Relaxed structures from a DFT study of these cases:
- Ru in place of one Ni atom 0.7 Å below the Si-terminated NiSi2(111) surface
- Ru in place of one Ni atom 3.8 Å below the Si-terminated NiSi2(111) surface

They can include metastable forms, forms that only their symmetry keeps from distorting, and reference structures, such as a clean host or a free molecule. Many lattices were held, and may come from another functional. Learned potentials proposed many of the starting structures, and made any amorphous part.

A slab (15 Ni, 1 Ru and 32 Si atoms), relaxed in rev-vdW-DF2 with the first 16 atoms held:
48
Lattice="7.6835 0 0 -3.8417 6.6541 0 0 0 24.5" pbc="T T F"
Si 0 2.218 5.5
Si 3.842 2.218 5.5
Si -1.921 5.545 5.5
Si 1.921 5.545 5.5
Ni 1.921 1.109 6.284
Ni 5.763 1.109 6.284
Ni 0 4.436 6.284
Ni 3.842 4.436 6.284
Si 0 0 7.068
Si 3.842 0 7.068
Si -1.921 3.327 7.068
Si 1.921 3.327 7.068
Si 1.921 1.109 8.637
Si 5.763 1.109 8.637
Si 0 4.436 8.637
Si 3.842 4.436 8.637
Ni 0 0 9.399
Ni 3.842 0 9.424
Ni -1.921 3.327 9.424
Ni 1.92 3.327 9.424
Si 0 2.213 10.224
Si 3.842 2.218 10.235
Si -1.925 5.548 10.224
Si 1.925 5.548 10.224
Si 0 0 11.759
Si -1.917 3.329 11.799
Si 1.917 3.329 11.799
Si 0 6.65 11.799
Ni 0 2.207 12.566
Ni 3.841 2.218 12.588
Ni -1.931 5.551 12.566
Ni 1.931 5.551 12.566
Si 1.916 1.106 13.377
Si 5.767 1.106 13.377
Si 0 4.436 13.391
Si 3.842 4.441 13.377
Si 0 2.167 14.939
Si -1.965 5.571 14.939
Si 1.965 5.57 14.939
Si 3.842 2.218 14.958
Ni 1.927 1.113 15.698
Ni 5.757 1.112 15.698
Ni 3.842 4.429 15.698
Ru 0 4.436 15.78
Si 0 0 16.429
Si 3.842 0.057 16.43
Si 1.971 3.298 16.43
Si 5.713 3.298 16.43

A slab (15 Ni, 1 Ru and 32 Si atoms), relaxed in rev-vdW-DF2 with the first 16 atoms held:
48
Lattice="7.6835 0 0 -3.8417 6.6541 0 0 0 24.5" pbc="T T F"
Si 0 2.218 5.5
Si 3.842 2.218 5.5
Si -1.921 5.545 5.5
Si 1.921 5.545 5.5
Ni 1.921 1.109 6.284
Ni 5.763 1.109 6.284
Ni 0 4.436 6.284
Ni 3.842 4.436 6.284
Si 0 0 7.068
Si 3.842 0 7.068
Si -1.921 3.327 7.068
Si 1.921 3.327 7.068
Si 1.921 1.109 8.637
Si 5.763 1.109 8.637
Si 0 4.436 8.637
Si 3.842 4.436 8.637
Ni 3.863 0.012 9.404
Ni 7.662 0.012 9.404
Ni 1.921 3.327 9.445
Ni 5.763 3.302 9.404
Si -1.921 5.545 10.181
Si -0.001 2.217 10.26
Si 3.842 2.218 10.26
Si 1.921 5.546 10.26
Si 3.874 0.019 11.78
Si 7.651 0.019 11.78
Si 1.921 3.327 11.825
Si 5.763 3.29 11.78
Ni 0.004 2.22 12.614
Ni 3.838 2.22 12.614
Ru -1.921 5.545 12.593
Ni 1.921 5.541 12.614
Si 1.921 1.141 13.433
Si 5.763 1.109 13.36
Si 0.028 4.42 13.433
Si 3.814 4.42 13.433
Si 0.007 2.221 14.987
Si 3.836 2.221 14.987
Si -1.92 5.545 15.044
Si 1.921 5.537 14.987
Ni 5.763 1.108 15.677
Ni 1.921 1.128 15.772
Ni 0.017 4.426 15.772
Ni 3.826 4.426 15.772
Si 3.848 0.003 16.453
Si 7.678 0.003 16.453
Si 1.921 3.327 16.487
Si 5.763 3.319 16.453
